Relaxed structures: Pt(111) on Sc2O3(110) (bixbyite structure)

The metal film is strained to fit the substrate, and the learned potential PET-MAD placed it. DFT then relaxed the substrate's upper half and the film's two nearest planes, with the rest of the film rigid.

The substrate's slab alone (96 O and 64 Sc atoms), relaxed in r2SCAN+rVV10:
160
Lattice="5.6656 8.0123 0 -11.3311 8.0123 0 0 0 32.5438" pbc="T T F"
O -3.72 6.732 5.508
O -5.975 9.213 5.5
O 2.523 9.213 5.5
O -6.553 14.744 5.508
Sc 1.056 5.086 5.617
O -8.065 7.026 5.58
O 0.433 7.026 5.58
Sc -1.777 13.098 5.617
O 2.112 3.327 5.669
O -0.721 11.339 5.669
O -0.839 4.728 5.83
Sc -1.653 6.725 5.796
Sc -7.3 10.675 5.794
Sc 1.199 10.674 5.794
O -3.671 12.741 5.83
Sc -4.486 14.737 5.796
O -10.475 8.684 5.874
O -1.977 8.684 5.874
Sc -4.054 8.734 5.96
Sc 4.444 8.734 5.96
O -3.653 3.979 7
Sc -6.903 7.855 7.01
Sc 1.595 7.855 7.01
O -6.486 11.991 7
Sc 1.361 2.012 7.245
O -6.36 5.746 7.156
O 2.139 5.746 7.156
Sc -1.472 10.024 7.245
O -0.69 2.316 7.304
Sc -4.261 5.977 7.326
O -3.523 10.328 7.304
Sc -7.094 13.989 7.326
O -7.857 9.677 7.42
O 0.641 9.677 7.42
Sc -1.625 4.112 7.621
Sc -4.458 12.124 7.621
O -2.196 6.198 7.683
O -4.843 7.965 7.674
O 3.655 7.965 7.674
O -5.028 14.211 7.683
O -7.677 7.304 8.915
O 0.821 7.304 8.915
O -10.514 8.743 8.933
O -2.015 8.743 8.933
Sc -7.31 11.159 8.887
Sc 1.189 11.159 8.887
O 1.894 3.238 8.996
O -0.939 11.25 8.996
Sc -1.202 1.279 9.107
Sc -6.884 5.287 9.134
Sc 1.614 5.287 9.134
Sc -4.035 9.291 9.107
O -0.41 4.862 9.195
O -3.243 12.874 9.195
O -2.437 3.002 9.269
O -4.722 5.174 9.267
O -5.269 11.015 9.269
O -7.555 13.187 9.267
Sc -9.705 6.878 9.362
Sc -1.206 6.878 9.362
O -4.995 8.108 10.507
O 3.503 8.108 10.507
Sc -9.721 9.876 10.559
Sc -1.223 9.876 10.559
O -7.57 10.054 10.587
O 0.928 10.054 10.587
Sc -1.422 4.009 10.836
O -2.42 5.863 10.77
Sc -7.082 8.01 10.808
Sc 1.416 8.01 10.808
Sc -4.255 12.021 10.836
O -5.253 13.876 10.77
O -0.412 2.149 10.91
O -3.245 10.161 10.91
O -6.601 5.97 11.083
O 1.897 5.97 11.083
Sc -4.452 6.153 11.085
Sc 4.046 6.153 11.085
O -9.168 7.912 11.157
O -0.669 7.912 11.157
Sc -1.623 1.147 12.319
Sc -4.455 9.16 12.319
O 1.894 2.821 12.402
O -0.41 4.99 12.41
O -0.939 10.833 12.402
O -3.243 13.002 12.41
O -2.429 3.14 12.473
O -5.262 11.152 12.473
Sc -1.62 6.715 12.57
Sc -7.292 10.733 12.59
Sc 1.207 10.733 12.59
Sc -4.453 14.728 12.57
O -4.739 4.774 12.662
O -3.655 7.283 12.732
O 4.844 7.283 12.732
O -6.488 8.734 12.72
O 2.011 8.734 12.72
O -7.571 12.787 12.662
Sc -6.884 4.873 12.848
Sc 1.614 4.873 12.848
O -0.678 1.776 14.045
O -9.3 7.996 13.977
O -0.802 7.995 13.977
O -3.511 9.788 14.045
Sc -1.214 3.85 14.051
Sc -4.047 11.862 14.051
Sc 1.414 2.002 14.259
Sc -4.259 6.008 14.293
Sc 4.239 6.008 14.293
O -6.333 6.34 14.259
O 2.166 6.34 14.259
Sc -1.419 10.014 14.259
O -2.172 5.66 14.366
O -5.005 13.672 14.366
Sc -7.302 8.164 14.513
Sc 1.196 8.164 14.513
O -7.841 10.243 14.574
O 0.657 10.243 14.574
O 0.822 4.009 14.651
O -2.011 12.021 14.651
Sc -1.652 7.105 15.805
Sc -4.485 15.118 15.805
O -2.044 3.248 15.867
O -4.857 4.715 15.919
O -3.761 7.242 15.9
O 4.737 7.241 15.9
O -4.877 11.261 15.867
O -7.69 12.728 15.919
Sc -1.217 1.267 16.063
Sc -6.862 5.294 16.142
Sc 1.636 5.294 16.142
O -10.402 9.21 16.133
O -1.903 9.21 16.133
Sc -4.05 9.279 16.063
O -8.081 7.011 16.218
O 0.417 7.011 16.218
O -6.116 8.893 16.156
O 2.382 8.893 16.156
Sc -6.947 10.852 16.459
Sc 1.552 10.852 16.459
O 0.706 4.085 17.477
Sc -4.012 5.781 17.463
O -1.918 5.99 17.459
O -2.127 12.097 17.477
Sc -6.845 13.793 17.463
O -4.751 14.003 17.459
Sc -1.465 3.984 17.646
Sc -7.094 7.987 17.609
Sc 1.405 7.986 17.609
Sc -4.298 11.997 17.646
Sc 1.151 2.216 17.805
O -5.894 6.429 17.837
O 2.604 6.429 17.837
O -8.177 9.72 17.816
O 0.322 9.72 17.816
Sc -1.681 10.229 17.805
O -0.846 1.957 17.983
O -3.678 9.97 17.983
O -3.442 3.921 18.063
O -6.275 11.934 18.063

The strained film alone (80 Pt atoms), relaxed in r2SCAN+rVV10:
80
Lattice="5.6656 8.0123 0 -11.3311 8.0123 0 0 0 32.5438" pbc="T T F"
Pt -0.639 1.897 20.359
Pt 1.91 3.099 20.359
Pt -2.905 3.499 20.359
Pt -0.356 4.701 20.359
Pt -5.172 5.102 20.359
Pt 2.194 5.903 20.359
Pt -2.622 6.304 20.359
Pt -7.438 6.704 20.359
Pt 4.743 7.105 20.359
Pt -0.073 7.505 20.359
Pt -4.888 7.906 20.359
Pt -9.704 8.307 20.359
Pt 2.477 8.707 20.359
Pt -2.339 9.108 20.359
Pt -7.155 9.508 20.359
Pt 0.211 10.31 20.359
Pt -4.605 10.71 20.359
Pt -2.055 11.912 20.359
Pt -6.871 12.313 20.359
Pt -4.322 13.515 20.359
Pt 0.979 1.782 22.601
Pt -1.287 3.385 22.601
Pt 1.262 4.586 22.601
Pt -3.553 4.987 22.601
Pt 3.812 5.788 22.601
Pt -1.004 6.189 22.601
Pt -5.82 6.59 22.601
Pt 1.546 7.391 22.601
Pt -3.27 7.791 22.601
Pt -8.086 8.192 22.601
Pt 4.095 8.593 22.601
Pt -0.72 8.993 22.601
Pt -5.536 9.394 22.601
Pt 1.829 10.195 22.601
Pt -2.987 10.596 22.601
Pt -7.803 10.996 22.601
Pt -0.437 11.797 22.601
Pt -5.253 12.198 22.601
Pt -2.704 13.4 22.601
Pt -4.97 15.002 22.601
Pt 0.045 0.461 24.806
Pt -2.221 2.063 24.806
Pt 0.328 3.265 24.806
Pt -4.488 3.666 24.806
Pt 2.878 4.467 24.806
Pt -1.938 4.867 24.806
Pt -6.754 5.268 24.806
Pt 0.611 6.069 24.806
Pt -4.204 6.47 24.806
Pt -9.02 6.871 24.806
Pt 3.161 7.271 24.806
Pt -1.655 7.672 24.806
Pt -6.471 8.072 24.806
Pt 0.895 8.874 24.806
Pt -3.921 9.274 24.806
Pt -8.737 9.675 24.806
Pt -1.371 10.476 24.806
Pt -6.187 10.877 24.806
Pt -3.638 12.079 24.806
Pt -5.904 13.681 24.806
Pt -0.616 1.93 27.072
Pt 1.933 3.131 27.072
Pt -2.882 3.532 27.072
Pt -0.333 4.734 27.072
Pt -5.149 5.135 27.072
Pt 2.217 5.936 27.072
Pt -2.599 6.336 27.072
Pt -7.415 6.737 27.072
Pt 4.766 7.138 27.072
Pt -0.05 7.538 27.072
Pt -4.865 7.939 27.072
Pt -9.681 8.339 27.072
Pt 2.5 8.74 27.072
Pt -2.316 9.141 27.072
Pt -7.131 9.541 27.072
Pt 0.234 10.342 27.072
Pt -4.582 10.743 27.072
Pt -2.032 11.945 27.072
Pt -6.848 12.346 27.072
Pt -4.299 13.547 27.072
